Tetragonal VNi2Ga from first principles

The starting structure is a guess, made by putting other elements into another crystal's structure, and relaxing or resizing it with learned potentials.

We optimised the atoms and lattice with plane-wave PBEsol in our DFT code, keeping the symmetry. We then ran the hybrid HSE06 (our DFT code) and r2SCAN (VASP) on the result. For comparison we relaxed it with the machine-learned potential PET-OMat-S.

Computing times, on virtual CPUs of a shared AMD EPYC server
Method | k-points | One run
PBEsol (our DFT code) | 13×13×13 | 28 s on 1 CPU
r2SCAN (VASP) | 13×13×13 | not given
MGGAC (VASP) | 13×13×13 | not given
HSE06 (our DFT code) | 12×12×12 | 46 s on 8 CPUs
HSEsol (our DFT code) | 12×12×12 | 45 s on 8 CPUs
PET-OMat-S | n/a | under 1 s on 1 CPU
PBEsol+DMFT (w2dynamics) | 10×10×10 | not given
One run is the wall time to compute the 4-atom cell from scratch, at fixed geometry with those k-points, plus any analysis of its bands, orbitals and charges, which differs between methods. DMFT's k-points and times are for primitive cells, which can have fewer atoms, and one run covers its bands and all the iterations of its loop.

The properties listed below are for a state with no moment on Ni. The Fermi velocity is from interpolated bands, which at times puts it 10 to 20% too low. HSE06 tends to make a metal's bands too wide and its moments too large, so a GGA is often nearer to measurement. The density of states is a broadened average over interpolated bands, and can be 20% or more from the value at the Fermi level itself.

The crystal is tetragonal (I4/mmm). Its primitive cell in extended XYZ format, in Å:
4
Lattice="-1.9666 1.9666 3.0292 1.9666 -1.9666 3.0292 1.9666 1.9666 -3.0292" pbc="T T T"
V 0 0 0
Ni 0 1.967 1.515
Ni 1.967 0 1.515
Ga 0 0 3.029

Property | Method and value
Formation energy (eV/atom) | PBEsol gives −0.317, PET-OMat-S gives −0.278
Volume per atom (Å³) | PBEsol gives 11.72, PET-OMat-S gives 12.14
Bulk modulus (GPa) | PBEsol gives 206, PET-OMat-S gives 180
Density of states at E_F (states/eV per atom) | PBEsol gives 0.91, HSE06 gives 0.44, r2SCAN gives 0.77
Shear modulus (GPa) | PBEsol gives 45, PET-OMat-S gives 35
Debye temperature from elasticity (K) | PBEsol gives 342, PET-OMat-S gives 304
Highest phonon at Γ (cm⁻¹) | PBEsol gives 235, PET-OMat-S gives 218
Mean Fermi velocity (10⁵ m/s) | PBEsol gives 2.0, HSE06 gives 4.1, r2SCAN gives 2.3

It has no band gap in PBEsol, and the states at the Fermi level are mainly V d and Ni d. It has none in HSE06 or HSEsol either. Dynamical mean-field theory (PBEsol+DMFT in w2dynamics; U = 8.5 eV and J = 0.93 eV on Ni d; U = 4.9 eV and J = 0.64 eV on V d) describes the paramagnet at 600 K. Such results depend on U and J. The paramagnet is a Fermi liquid. It has a mass enhancement of 1.4 and no large unscreened d moment.

At 0 K, PBEsol finds no imaginary vibration at the zone centre.